Relaxed point defects in CdPb3S4 (R-3m)

Each is one defect in a periodic cell, named by the atoms that it adds and removes. Nearby atoms may have rearranged, and its site needn't be the most stable one. Unless it was free, the lattice is the bulk crystal's, which may come from another functional.

One S vacancy (Cd7Pb21S27, charge +2), relaxed in r2SCAN+rVV10:
55
Lattice="-10.2672 -3.5567 0 -8.2138 7.1133 0 -2.0534 -1.1856 -13.4426" pbc="T T T"
Cd -14.392 -1.23 -13.435
Cd -10.277 -1.185 -13.431
Cd -16.381 2.385 -13.435
S -12.321 -2.431 -11.99
S -8.215 -2.365 -11.959
S -6.161 1.129 -12.01
S -18.502 1.181 -11.996
S -14.351 1.151 -11.998
S -10.313 1.203 -12.006
Pb -16.43 0.029 -10.277
Pb -10.273 -3.528 -10.212
Pb -12.319 0.014 -10.227
Pb -8.233 0.01 -10.217
Pb -4.12 0.008 -10.223
Pb -14.359 3.579 -10.227
Pb -10.29 3.601 -10.233
S -14.407 -1.373 -8.609
S -16.233 2.439 -8.616
S -8.395 2.508 -8.642
S -10.26 -1.2 -8.471
S -6.215 -1.174 -8.463
S -12.324 2.324 -8.439
S -10.248 5.942 -8.413
Pb -12.306 -2.384 -6.723
Pb -8.232 -2.373 -6.736
Pb -14.36 1.18 -6.712
Pb -10.289 1.189 -6.74
Pb -6.165 1.177 -6.719
Pb -12.321 4.753 -6.736
Pb -8.231 4.758 -6.697
S -10.292 -3.569 -4.982
S -4.175 0.055 -5.046
S -14.395 3.48 -4.97
S -10.238 3.587 -5.032
S -8.168 -0.02 -4.889
S -12.304 0.074 -4.904
S -6.14 3.537 -4.91
Pb -10.266 -1.248 -3.217
Pb -6.14 -1.191 -3.24
Pb -16.417 2.345 -3.206
Pb -12.329 2.344 -3.199
Pb -8.248 2.346 -3.234
Pb -4.106 2.366 -3.197
Pb -10.269 5.922 -3.15
S -8.11 -2.327 -1.459
S -10.288 1.093 -1.479
S -6.241 1.24 -1.481
S -14.374 1.202 -1.442
S -2.054 1.101 -1.315
S -8.333 4.832 -1.291
S -12.195 4.835 -1.201
Cd -10.088 -3.447 -0.116
Cd -4.293 0.113 -0.095
Cd -10.269 3.34 -0.107
Cd -6.191 3.588 0.001

One S vacancy (Cd7Pb21S27, charge -2), relaxed in r2SCAN+rVV10:
55
Lattice="-10.2672 -3.5567 0 -8.2138 7.1133 0 -2.0534 -1.1856 -13.4426" pbc="T T T"
Cd -10.265 -1.158 -13.432
Cd -6.154 -1.202 -13.416
Cd -16.458 2.352 -13.421
Cd -12.275 2.369 -13.408
Cd -8.231 2.378 -13.401
Cd -10.27 5.894 -13.429
S -14.299 1.166 -12.067
S -12.332 -2.411 -12.011
S -8.372 -2.401 -11.956
S -12.353 4.782 -11.962
S -6.039 1.135 -11.929
S -18.467 1.228 -11.942
S -10.223 1.24 -11.936
Pb -12.297 0.003 -10.253
Pb -10.374 -3.568 -10.181
Pb -16.391 0.002 -10.245
Pb -8.169 0.001 -10.228
Pb -4.035 -0.037 -10.206
Pb -14.446 3.53 -10.249
Pb -10.271 3.66 -9.95
S -12.425 2.342 -8.576
S -6.131 -1.266 -8.52
S -14.36 -1.164 -8.463
S -16.484 2.334 -8.523
S -8.12 2.391 -8.541
S -10.204 -1.113 -8.437
Pb -8.575 4.828 -6.969
Pb -11.987 4.744 -6.947
Pb -12.277 -2.408 -6.834
Pb -10.271 1.307 -6.756
Pb -8.192 -2.39 -6.742
Pb -14.42 1.183 -6.723
Pb -6.122 1.153 -6.725
S -12.31 -0.031 -5.07
S -10.31 -3.553 -4.965
S -8.234 0.025 -5.03
S -4.03 -0.022 -5.018
S -6.17 3.522 -5.013
S -14.383 3.54 -4.892
S -10.266 3.583 -4.815
Pb -6.138 -1.194 -3.253
Pb -16.413 2.367 -3.285
Pb -4.111 2.377 -3.283
Pb -10.279 -1.2 -3.242
Pb -12.339 2.382 -3.202
Pb -8.191 2.38 -3.218
Pb -10.259 5.972 -3.2
S -8.225 -2.376 -1.498
S -14.436 1.134 -1.41
S -10.221 1.18 -1.426
S -6.116 1.171 -1.394
S -2.041 1.224 -1.423
S -12.39 4.717 -1.437
S -8.228 4.726 -1.401
Cd -12.311 -0.007 -0.021

One Cd vacancy (Cd6Pb21S28, charge -2), relaxed in r2SCAN+rVV10:
55
Lattice="-10.2672 -3.5567 0 -8.2138 7.1133 0 -2.0534 -1.1856 -13.4426" pbc="T T T"
Cd -16.458 2.376 -13.44
S -8.215 -2.379 -12.002
S -14.38 1.178 -12.021
S -10.262 1.18 -12.014
S -6.158 1.159 -12.022
S -12.417 4.67 -11.954
S -12.313 -2.235 -11.935
S -18.389 1.105 -11.948
Pb -10.315 -3.561 -10.312
Pb -16.449 0.025 -10.26
Pb -12.326 0.015 -10.254
Pb -4.063 0.007 -10.315
Pb -14.355 3.573 -10.255
Pb -10.284 3.634 -10.316
Pb -8.211 0.028 -10.225
S -10.236 -1.189 -8.51
S -6.172 -1.17 -8.486
S -16.501 2.31 -8.459
S -8.228 2.366 -8.48
S -10.292 5.935 -8.526
S -14.311 -1.243 -8.441
S -12.323 2.448 -8.403
Pb -12.316 -2.369 -6.729
Pb -8.216 -2.39 -6.737
Pb -14.389 1.18 -6.736
Pb -10.268 1.186 -6.723
Pb -6.148 1.191 -6.712
Pb -8.223 4.742 -6.72
Pb -12.321 4.765 -6.712
S -8.214 -0.074 -5.046
S -12.307 0.006 -4.973
S -4.036 0.065 -4.993
S -14.366 3.542 -4.965
S -6.228 3.615 -5.011
S -10.245 -3.565 -4.928
S -10.303 3.563 -4.939
Pb -6.179 -1.197 -3.194
Pb -12.325 2.344 -3.221
Pb -4.089 2.346 -3.189
Pb -8.211 2.356 -3.194
Pb -10.255 -1.259 -3.131
Pb -16.473 2.364 -3.132
Pb -10.225 5.934 -3.139
S -8.123 -2.297 -1.496
S -2.149 1.266 -1.503
S -8.225 4.607 -1.517
S -12.32 4.75 -1.451
S -14.381 1.213 -1.432
S -10.275 1.191 -1.439
S -6.154 1.193 -1.432
Cd -12.316 -0.014 0.001
Cd -8.218 -0.012 -0.005
Cd -4.075 -0.003 -0.008
Cd -10.264 3.571 0.001
Cd -6.17 3.572 -0.008

One Pb vacancy (Cd7Pb20S28, charge -2), relaxed in r2SCAN+rVV10:
55
Lattice="-10.2672 -3.5567 0 -8.2138 7.1133 0 -2.0534 -1.1856 -13.4426" pbc="T T T"
Cd -10.26 -1.19 -13.439
Cd -16.421 2.374 -13.43
S -12.314 -2.438 -12.049
S -8.172 -2.385 -12.039
S -18.471 1.17 -11.991
S -14.35 1.167 -11.993
S -10.292 1.178 -12.031
S -6.158 1.197 -11.988
S -12.34 4.753 -11.988
Pb -10.322 -3.545 -10.199
Pb -16.431 0.027 -10.236
Pb -12.302 0.049 -10.203
Pb -8.178 -0.019 -10.197
Pb -4.104 -0.006 -10.177
Pb -14.356 3.601 -10.18
Pb -10.304 3.59 -10.19
S -6.17 -1.178 -8.527
S -12.318 2.334 -8.541
S -16.441 2.36 -8.456
S -8.202 2.361 -8.487
S -10.258 5.922 -8.54
S -14.379 -1.171 -8.444
S -10.262 -1.199 -8.42
Pb -12.349 -2.454 -6.729
Pb -8.128 -2.361 -6.724
Pb -6.106 1.12 -6.716
Pb -10.314 1.247 -6.735
Pb -14.342 1.261 -6.725
Pb -8.293 4.727 -6.727
S -10.244 -3.548 -4.997
S -12.307 -0.02 -5.013
S -8.219 0.003 -4.965
S -6.159 3.565 -5.032
S -4.103 0.036 -4.914
S -10.25 3.547 -4.926
S -14.378 3.561 -4.911
Pb -6.115 -1.219 -3.256
Pb -12.319 2.372 -3.269
Pb -10.284 5.88 -3.266
Pb -10.26 -1.216 -3.21
Pb -4.119 2.317 -3.248
Pb -16.368 2.351 -3.247
Pb -8.243 2.386 -3.25
S -8.217 -2.361 -1.465
S -10.261 1.17 -1.464
S -2.069 1.2 -1.463
S -12.296 4.729 -1.465
S -14.372 1.248 -1.402
S -6.128 1.19 -1.421
S -8.248 4.749 -1.412
Cd -12.318 -0.003 -0.003
Cd -4.112 0.003 -0.007
Cd -10.257 3.552 -0.001
Cd -6.161 3.556 -0.01
Cd -8.216 7.105 -0.019

One interstitial S atom (Cd7Pb21S29, charge -2), loosely relaxed in r2SCAN+rVV10:
57
Lattice="-10.2672 -3.5567 0 -8.2138 7.1133 0 -2.0534 -1.1856 -13.4426" pbc="T T T"
Cd -10.315 -1.138 -13.436
Cd -16.425 2.361 -13.421
S -8.321 -2.343 -12.026
S -6.139 1.025 -12.026
S -10.222 1.195 -12.014
S -12.753 4.364 -11.999
S -12.45 -1.729 -11.935
S -18.026 0.854 -11.854
S -14.457 1.224 -11.879
S -2.063 -1.112 -11.599
Pb -10.275 3.652 -10.352
Pb -10.229 -3.654 -10.255
Pb -4.006 0.151 -10.28
Pb -16.27 -0.167 -10.173
Pb -8.222 0.004 -10.232
Pb -12.28 0.248 -10.175
Pb -14.532 3.545 -10.21
S -10.261 -1.176 -8.46
S -6.189 -1.13 -8.415
S -8.211 2.332 -8.387
S -16.484 2.178 -8.333
S -12.405 2.596 -8.329
S -10.234 5.934 -8.302
S -14.154 -1.167 -8.239
Pb -8.212 -2.413 -6.781
Pb -10.306 1.199 -6.793
Pb -6.143 1.191 -6.762
Pb -12.251 -2.397 -6.672
Pb -14.337 1.204 -6.703
Pb -8.227 4.675 -6.707
Pb -12.333 4.805 -6.708
S -8.247 0.008 -5.032
S -12.284 -0.004 -4.894
S -4.077 0.065 -4.866
S -10.312 3.548 -4.922
S -14.417 3.614 -4.916
S -6.129 3.567 -4.89
S -10.2 -3.589 -4.828
Pb -10.265 -1.182 -3.286
Pb -8.221 2.316 -3.267
Pb -10.301 5.867 -3.255
Pb -6.154 -1.178 -3.244
Pb -16.384 2.321 -3.25
Pb -12.341 2.364 -3.237
Pb -4.114 2.371 -3.221
S -10.289 1.268 -1.494
S -12.419 4.74 -1.519
S -8.174 -2.326 -1.396
S -14.315 1.183 -1.409
S -6.176 1.212 -1.445
S -2.079 1.193 -1.449
S -8.187 4.672 -1.432
Cd -18.482 3.529 -0.581
Cd -4.138 -0.076 -0.013
Cd -12.381 0.035 -0.026
Cd -10.304 3.466 -0.014
Cd -6.098 3.501 0

One interstitial S atom (Cd7Pb21S29, charge -1, atomic moments summing to 0.7 μB), relaxed in r2SCAN+rVV10:
57
Lattice="-10.2672 -3.5567 0 -8.2138 7.1133 0 -2.0534 -1.1856 -13.4426" pbc="T T T"
Cd -14.366 -1.188 -13.428
Cd -10.245 -1.115 -13.439
Cd -16.375 2.355 -13.43
S -12.808 4.36 -12.051
S -8.285 -2.391 -11.954
S -6.11 1.075 -11.983
S -14.382 1.166 -11.956
S -10.202 1.24 -11.987
S -12.282 -1.873 -11.887
S -18.12 0.946 -11.889
S -10.758 5.784 -11.665
Pb -10.475 -3.652 -10.416
Pb -16.324 -0.059 -10.199
Pb -8.215 -0.034 -10.233
Pb -12.261 0.192 -10.194
Pb -10.176 3.536 -10.217
Pb -4.139 0.224 -10.113
Pb -14.541 3.507 -10.145
S -10.246 -1.224 -8.472
S -6.166 -1.167 -8.453
S -16.565 2.281 -8.394
S -8.168 2.333 -8.391
S -12.357 2.56 -8.336
S -10.253 5.95 -8.296
S -14.192 -1.1 -8.238
Pb -8.238 -2.411 -6.765
Pb -10.281 1.172 -6.781
Pb -12.253 -2.379 -6.679
Pb -6.131 1.199 -6.719
Pb -14.367 1.253 -6.711
Pb -8.23 4.711 -6.709
Pb -12.314 4.785 -6.693
S -8.235 0.022 -5.033
S -10.201 -3.575 -4.861
S -12.301 0.028 -4.918
S -4.072 0.06 -4.879
S -10.284 3.539 -4.905
S -14.388 3.618 -4.896
S -6.126 3.568 -4.909
Pb -10.262 -1.166 -3.299
Pb -6.128 -1.175 -3.258
Pb -16.348 2.325 -3.255
Pb -8.206 2.323 -3.27
Pb -10.282 5.869 -3.255
Pb -12.33 2.367 -3.217
Pb -4.084 2.382 -3.22
S -10.26 1.226 -1.476
S -8.189 4.682 -1.451
S -12.403 4.754 -1.523
S -8.14 -2.314 -1.389
S -14.319 1.177 -1.415
S -6.146 1.219 -1.403
S -2.06 1.229 -1.446
Cd -10.196 -3.553 -0.598
Cd -10.25 3.455 -0.059
Cd -4.153 -0.02 -0.026
Cd -6.086 3.534 -0.002

One interstitial Cd atom (Cd8Pb21S28, charge +2), loosely relaxed in r2SCAN+rVV10:
57
Lattice="-10.2672 -3.5567 0 -8.2138 7.1133 0 -2.0534 -1.1856 -13.4426" pbc="T T T"
Cd -8.204 2.35 -13.43
Cd -14.458 3.482 -12.889
S -12.36 4.688 -12.069
S -12.314 -2.403 -11.985
S -8.238 -2.379 -11.982
S -14.409 1.132 -11.968
S -18.633 1.105 -11.917
S -10.161 1.076 -11.925
S -6.126 1.315 -11.906
Pb -10.315 -3.544 -10.205
Pb -12.312 -0.01 -10.209
Pb -4.092 0.048 -10.207
Pb -16.469 0.088 -10.153
Pb -8.154 0.017 -10.145
Pb -10.331 3.523 -10.139
Pb -14.395 3.593 -9.782
S -14.388 -1.207 -8.504
S -10.265 -1.183 -8.491
S -8.247 2.371 -8.463
S -10.282 5.876 -8.489
S -6.108 -1.153 -8.387
S -12.361 2.328 -8.41
S -16.454 2.393 -8.376
Pb -12.327 -2.389 -6.773
Pb -8.228 -2.336 -6.674
Pb -14.384 1.152 -6.67
Pb -10.27 1.168 -6.709
Pb -6.147 1.221 -6.704
Pb -8.264 4.737 -6.702
Pb -12.286 4.753 -6.629
S -10.226 -3.511 -5.005
S -12.329 -0.086 -5.024
S -4.108 0.004 -4.979
S -8.252 0.059 -4.995
S -14.363 3.55 -4.975
S -6.182 3.569 -4.954
S -10.252 3.558 -4.928
Pb -10.277 -1.189 -3.297
Pb -4.122 2.326 -3.282
Pb -16.404 2.357 -3.307
Pb -8.216 2.372 -3.259
Pb -6.212 -1.171 -3.246
Pb -12.311 2.27 -3.235
Pb -10.197 5.95 -3.241
S -12.318 4.732 -1.87
S -8.269 -2.345 -1.464
S -14.384 1.144 -1.458
S -2.04 1.264 -1.457
S -8.147 4.793 -1.466
S -10.243 1.198 -1.417
S -6.169 1.2 -1.43
Cd -14.883 3.279 -0.101
Cd -9.803 3.381 -0.062
Cd -8.2 -0.048 -0.011
Cd -0.072 0.029 -0.021
Cd -12.28 0.053 -0.014
Cd -4.083 0.475 -0.047

One interstitial Pb atom (Cd7Pb22S28, charge +2), loosely relaxed in r2SCAN+rVV10:
57
Lattice="-10.2672 -3.5567 0 -8.2138 7.1133 0 -2.0534 -1.1856 -13.4426" pbc="T T T"
Cd -10.243 -1.161 -13.408
Cd -6.051 -1.172 -13.428
Cd -14.337 -1.048 -13.403
Cd -7.971 1.797 -13.373
Cd -12.162 2.384 -13.399
Cd -12.715 -4.254 -13.293
Pb -16.08 2.601 -13.342
S -10.117 1.214 -12.018
S -12.209 4.78 -12.011
S -12.238 -2.191 -11.886
S -8.095 -2.169 -11.864
S -14.134 1.198 -11.903
S -5.97 1.155 -11.9
S -18.397 1.272 -11.585
Pb -16.295 0.023 -10.154
Pb -10.209 3.594 -10.182
Pb -10.191 -3.385 -10.146
Pb -3.994 0.029 -10.097
Pb -12.206 0.098 -10.098
Pb -8.113 0.111 -10.119
Pb -14.293 3.635 -10.118
S -6.049 -1.156 -8.459
S -16.341 2.399 -8.474
S -10.175 5.972 -8.455
S -14.241 -1.18 -8.447
S -12.276 2.415 -8.379
S -8.149 2.453 -8.423
S -10.168 -1.074 -8.348
Pb -8.139 -2.309 -6.75
Pb -14.28 1.198 -6.762
Pb -8.163 4.797 -6.781
Pb -12.243 -2.309 -6.704
Pb -6.113 1.204 -6.728
Pb -10.185 1.262 -6.655
Pb -12.195 4.787 -6.713
S -10.15 -3.48 -5.031
S -8.124 -0.012 -4.98
S -4.128 0.025 -4.974
S -14.26 3.54 -5.04
S -6.15 3.576 -5.027
S -12.29 0.051 -4.938
S -10.228 3.61 -4.851
Pb -16.34 2.383 -3.625
Pb -6.071 -1.247 -3.301
Pb -4.136 2.386 -3.301
Pb -10.171 6.056 -3.264
Pb -10.233 -1.131 -3.223
Pb -8.151 2.329 -3.223
Pb -12.201 2.386 -3.216
S -8.328 4.677 -1.599
S -6.131 0.985 -1.507
S -2.131 1.398 -1.479
S -12.075 4.867 -1.509
S -8.363 -2.368 -1.378
S -14.518 1.072 -1.38
S -10.237 1.212 -1.438
Cd -16.706 2.255 -0.554

S in place of one Cd atom (Cd6Pb21S29, charge +2), relaxed in r2SCAN+rVV10:
56
Lattice="-10.2672 -3.5567 0 -8.2138 7.1133 0 -2.0534 -1.1856 -13.4426" pbc="T T T"
S -12.32 -4.737 -13.435
S -12.299 -2.614 -12.151
S -18.658 1.316 -12.129
S -12.204 4.825 -12.064
S -8.229 -2.392 -12.029
S -14.365 1.157 -12.002
S -10.268 1.195 -12.02
S -6.151 1.185 -12.014
Pb -14.381 3.602 -10.257
Pb -10.275 -3.514 -10.22
Pb -16.419 0.023 -10.242
Pb -12.326 0.049 -10.229
Pb -8.219 0.016 -10.223
Pb -4.114 0.028 -10.233
Pb -10.259 3.577 -10.227
S -14.469 -1.099 -8.55
S -12.33 2.291 -8.567
S -6.145 -1.208 -8.534
S -16.366 2.435 -8.539
S -8.195 2.36 -8.486
S -10.297 -1.181 -8.447
S -10.257 5.907 -8.417
Pb -12.317 -2.372 -6.707
Pb -8.214 -2.375 -6.731
Pb -14.373 1.194 -6.712
Pb -10.264 1.185 -6.722
Pb -6.166 1.181 -6.731
Pb -8.214 4.746 -6.741
Pb -12.322 4.756 -6.717
S -10.282 -3.531 -5.038
S -12.341 0.016 -4.972
S -10.241 3.562 -5.008
S -4.161 -0.057 -4.922
S -8.204 0.081 -4.892
S -6.071 3.479 -4.909
S -14.386 3.583 -4.923
Pb -10.275 -1.201 -3.219
Pb -6.157 -1.222 -3.197
Pb -16.426 2.346 -3.216
Pb -8.208 2.326 -3.223
Pb -12.314 2.358 -3.228
Pb -4.116 2.351 -3.209
Pb -10.256 5.894 -3.22
S -6.167 1.217 -1.454
S -8.315 -2.441 -1.399
S -14.389 1.196 -1.44
S -10.266 1.175 -1.431
S -12.304 4.771 -1.426
S -1.898 1.076 -1.336
S -8.235 4.963 -1.314
Cd -12.322 0.004 -0.012
Cd -8.203 0.02 -0.003
Cd -4.128 0.009 -0.009
Cd -10.274 3.539 -0.015
Cd -14.35 3.559 -0.004
Cd -6.167 3.556 -0.007

S in place of one Cd atom (Cd6Pb21S29, charge +1, atomic moments summing to 0.7 μB), loosely relaxed in r2SCAN+rVV10:
56
Lattice="-10.2672 -3.5567 0 -8.2138 7.1133 0 -2.0534 -1.1856 -13.4426" pbc="T T T"
Cd -6.142 -1.169 -13.426
Cd -12.315 2.359 -13.435
S -11.963 -4.553 -12.976
S -12.137 -2.685 -12.14
S -18.631 1.495 -12.124
S -8.242 -2.391 -12.018
S -14.378 1.107 -12.045
S -10.249 1.183 -12.022
S -6.203 1.22 -12.027
S -12.523 4.625 -11.915
Pb -4.162 -0.052 -10.249
Pb -16.397 -0.028 -10.186
Pb -12.319 0.071 -10.203
Pb -8.197 0.051 -10.232
Pb -14.419 3.556 -10.243
Pb -10.321 3.569 -10.217
Pb -10.159 -3.464 -9.995
S -14.457 -1.151 -8.615
S -12.312 2.287 -8.6
S -6.127 -1.205 -8.545
S -10.254 -1.104 -8.468
S -8.236 2.366 -8.515
S -10.336 5.941 -8.515
S -16.482 2.283 -8.396
Pb -8.183 -2.377 -6.675
Pb -12.312 -2.348 -6.691
Pb -14.39 1.16 -6.656
Pb -6.192 1.193 -6.706
Pb -8.245 4.727 -6.701
Pb -12.313 4.79 -6.696
Pb -10.23 1.206 -6.648
S -4.029 0.024 -5.072
S -10.294 -3.526 -5.05
S -8.205 -0.056 -5.036
S -12.303 0.009 -4.99
S -14.375 3.501 -4.978
S -6.227 3.575 -5.038
S -10.338 3.588 -4.897
Pb -6.104 -1.185 -3.259
Pb -16.488 2.376 -3.176
Pb -12.309 2.363 -3.211
Pb -8.236 2.359 -3.187
Pb -4.086 2.358 -3.211
Pb -10.262 -1.236 -3.124
Pb -10.21 5.954 -3.125
S -8.008 -2.271 -1.647
S -6.133 1.143 -1.505
S -2.169 1.287 -1.48
S -8.229 4.607 -1.498
S -12.282 4.748 -1.484
S -10.279 1.114 -1.379
S -14.508 1.248 -1.436
Cd -8.118 0.018 -0.065
Cd -12.48 0.052 -0.112
Cd -6.198 3.444 -0.103
Cd -14.289 3.635 -0.047

S in place of one Pb atom (Cd7Pb20S29, charge +2), loosely relaxed in r2SCAN+rVV10:
56
Lattice="-10.2672 -3.5567 0 -8.2138 7.1133 0 -2.0534 -1.1856 -13.4426" pbc="T T T"
Cd -12.406 -4.576 -13.434
Cd -6.071 -1.075 -13.407
Cd -16.634 2.263 -13.361
Cd -12.309 2.249 -13.305
Cd -8.055 2.278 -13.324
S -8.083 -2.469 -12.219
S -18.703 1.148 -12.143
S -14.42 1.199 -12.112
S -10.188 1.212 -12.059
S -12.366 4.688 -12.035
S -12.235 -2.321 -11.939
S -6.116 1.215 -11.893
Pb -10.281 -3.549 -10.26
Pb -14.379 3.59 -10.268
Pb -16.436 0.007 -10.173
Pb -12.348 0.039 -10.231
Pb -8.176 0.008 -10.229
Pb -4.064 0.008 -10.199
Pb -10.288 3.55 -10.218
S -14.395 -1.156 -8.553
S -8.221 2.313 -8.618
S -6.072 -1.209 -8.475
S -12.338 2.357 -8.472
S -10.208 5.984 -8.494
S -10.303 -1.077 -8.44
S -16.495 2.358 -8.376
Pb -10.277 1.164 -6.805
Pb -12.343 4.798 -6.761
Pb -12.326 -2.427 -6.652
Pb -8.242 -2.412 -6.694
Pb -14.375 1.174 -6.733
Pb -6.139 1.187 -6.709
Pb -8.177 4.761 -6.7
S -10.26 -3.572 -5.056
S -4.153 0.013 -5.034
S -12.264 0.063 -4.994
S -14.368 3.578 -4.951
S -6.138 3.567 -4.966
S -8.22 0.026 -4.933
S -10.288 3.938 -4.504
Pb -6.156 -1.18 -3.3
Pb -4.066 2.263 -3.251
Pb -16.427 2.386 -3.293
Pb -10.31 -1.302 -3.198
Pb -12.372 2.182 -3.154
Pb -8.126 2.228 -3.172
S -10.282 5.359 -2.952
S -11.91 4.912 -1.729
S -8.66 4.936 -1.733
S -8.228 -2.342 -1.495
S -10.221 1.192 -1.463
S -14.453 1.23 -1.448
S -6.108 1.255 -1.436
S -2.06 1.319 -1.363
Cd -12.301 0.028 -0.003
Cd -8.161 -0.024 -0.013

S in place of one Pb atom (Cd7Pb20S29, charge +1, atomic moments summing to 0.7 μB), relaxed in r2SCAN+rVV10:
56
Lattice="-10.2672 -3.5567 0 -8.2138 7.1133 0 -2.0534 -1.1856 -13.4426" pbc="T T T"
Cd -12.402 -4.594 -13.413
Cd -14.353 -1.12 -13.434
Cd -6.102 -1.071 -13.397
Cd -8.051 2.262 -13.352
Cd -16.64 2.246 -13.336
Cd -12.319 2.267 -13.285
S -8.112 -2.471 -12.174
S -18.682 1.053 -12.189
S -14.432 1.204 -12.107
S -10.233 1.21 -12.054
S -12.238 -2.322 -11.961
S -12.339 4.736 -12.04
S -6.123 1.219 -11.897
Pb -10.271 -3.538 -10.236
Pb -12.318 0.011 -10.2
Pb -8.185 -0.001 -10.188
Pb -4.07 0.007 -10.185
Pb -14.39 3.598 -10.219
Pb -10.285 3.554 -10.203
Pb -16.448 0.016 -10.144
S -10.303 -1.269 -8.594
S -8.242 2.344 -8.56
S -14.407 -1.156 -8.537
S -6.128 -1.184 -8.531
S -10.24 5.957 -8.476
S -16.411 2.401 -8.437
S -12.309 2.351 -8.445
Pb -8.256 -2.392 -6.707
Pb -14.386 1.182 -6.738
Pb -10.276 1.158 -6.728
Pb -6.117 1.17 -6.683
Pb -8.218 4.747 -6.652
Pb -12.282 4.761 -6.697
Pb -12.314 -2.42 -6.65
S -10.258 3.403 -5.1
S -10.266 -3.547 -5.038
S -4.125 0.019 -5.008
S -14.398 3.584 -4.956
S -6.147 3.566 -4.978
S -8.178 0.031 -4.887
S -12.308 0.05 -4.948
Pb -6.156 -1.152 -3.282
Pb -8.239 2.334 -3.253
Pb -16.407 2.397 -3.275
Pb -10.315 -1.296 -3.17
Pb -12.276 2.297 -3.241
Pb -4.069 2.294 -3.217
S -10.27 5.557 -2.758
S -11.892 4.95 -1.678
S -8.641 4.972 -1.682
S -8.213 -2.347 -1.482
S -10.227 1.219 -1.49
S -14.4 1.256 -1.505
S -6.149 1.262 -1.434
S -2.069 1.388 -1.338
Cd -8.171 -0.004 -0.011

Cd in place of one S atom (Cd8Pb21S27, charge +2), relaxed in r2SCAN+rVV10:
56
Lattice="-10.2672 -3.5567 0 -8.2138 7.1133 0 -2.0534 -1.1856 -13.4426" pbc="T T T"
Cd -14.405 -1.246 -13.414
Cd -10.267 -1.182 -13.422
Cd -16.354 2.374 -13.404
Cd -8.253 2.432 -13.419
Cd -12.339 4.755 -12.442
S -12.296 -2.372 -11.979
S -8.238 -2.368 -11.957
S -14.356 1.095 -11.991
S -18.449 1.202 -11.974
S -10.291 1.173 -11.993
S -6.198 1.197 -11.99
Pb -10.28 -3.528 -10.197
Pb -16.438 0.029 -10.203
Pb -12.302 0.01 -10.209
Pb -8.221 0.004 -10.184
Pb -4.109 0.048 -10.186
Pb -14.387 3.562 -10.164
Pb -10.245 3.577 -10.183
S -14.388 -1.242 -8.501
S -6.158 -1.203 -8.516
S -16.368 2.405 -8.494
S -12.308 2.381 -8.472
S -8.278 2.419 -8.511
S -10.296 5.93 -8.458
S -10.261 -1.192 -8.445
Pb -12.308 -2.383 -6.701
Pb -8.223 -2.385 -6.711
Pb -14.361 1.177 -6.701
Pb -10.286 1.191 -6.715
Pb -6.17 1.181 -6.695
Pb -12.312 4.759 -6.726
Pb -8.211 4.758 -6.697
S -10.261 -3.567 -4.982
S -4.116 0.044 -5.002
S -6.144 3.536 -4.955
S -10.27 3.57 -5.005
S -8.198 0.002 -4.882
S -12.316 0.054 -4.918
S -14.401 3.522 -4.94
Pb -6.107 -1.159 -3.272
Pb -8.281 2.377 -3.251
Pb -10.289 -1.273 -3.236
Pb -16.398 2.343 -3.199
Pb -12.338 2.36 -3.198
Pb -4.1 2.376 -3.209
Pb -10.272 5.912 -3.161
S -8.085 -2.317 -1.495
S -10.286 1.056 -1.521
S -6.265 1.276 -1.505
S -14.379 1.199 -1.437
S -2.06 1.071 -1.287
S -8.336 4.828 -1.271
S -12.188 4.826 -1.223
Cd -9.952 -3.379 -0.088
Cd -4.441 0.191 -0.064
Cd -10.281 3.183 -0.078

Cd in place of one S atom (Cd8Pb21S27, charge +4), relaxed in r2SCAN+rVV10:
56
Lattice="-10.2672 -3.5567 0 -8.2138 7.1133 0 -2.0534 -1.1856 -13.4426" pbc="T T T"
Cd -14.428 -1.261 -13.397
Cd -10.276 -1.171 -13.415
Cd -6.642 -0.95 -13.422
Cd -16.339 2.355 -13.369
Cd -8.254 2.451 -13.414
Cd -12.252 4.82 -13.153
S -10.3 1.215 -11.985
S -12.291 -2.379 -11.937
S -8.244 -2.385 -11.881
S -14.4 1.074 -11.925
S -18.456 1.168 -11.906
S -6.191 1.173 -11.949
Pb -16.441 0.017 -10.194
Pb -12.296 0.002 -10.172
Pb -8.259 0.013 -10.159
Pb -4.116 -0.01 -10.244
Pb -14.348 3.593 -10.216
Pb -10.315 3.63 -10.239
Pb -10.266 -3.515 -10.131
S -14.397 -1.385 -8.575
S -16.213 2.434 -8.558
S -8.435 2.512 -8.602
S -6.206 -1.181 -8.482
S -10.261 -1.19 -8.412
S -12.313 2.331 -8.409
S -10.262 5.939 -8.407
Pb -12.315 -2.373 -6.716
Pb -8.211 -2.378 -6.743
Pb -14.354 1.169 -6.685
Pb -10.292 1.19 -6.719
Pb -6.184 1.197 -6.736
Pb -8.234 4.736 -6.684
Pb -12.342 4.758 -6.75
S -4.167 0.088 -5.063
S -10.288 -3.581 -4.98
S -10.28 3.593 -5.025
S -14.402 3.475 -4.949
S -6.134 3.518 -4.895
S -8.145 -0.035 -4.81
S -12.279 0.059 -4.846
Pb -6.086 -1.165 -3.295
Pb -8.304 2.361 -3.261
Pb -10.275 5.93 -3.301
Pb -10.247 -1.288 -3.245
Pb -16.385 2.344 -3.215
Pb -12.348 2.317 -3.202
Pb -4.144 2.393 -3.19
S -7.956 -2.297 -1.471
S -10.306 1 -1.507
S -6.314 1.294 -1.499
S -14.388 1.208 -1.418
S -2.072 1.069 -1.221
S -8.341 4.922 -1.235
S -12.108 4.851 -1.047
Cd -9.747 -3.291 -0.007
Cd -10.323 3.037 -0.006
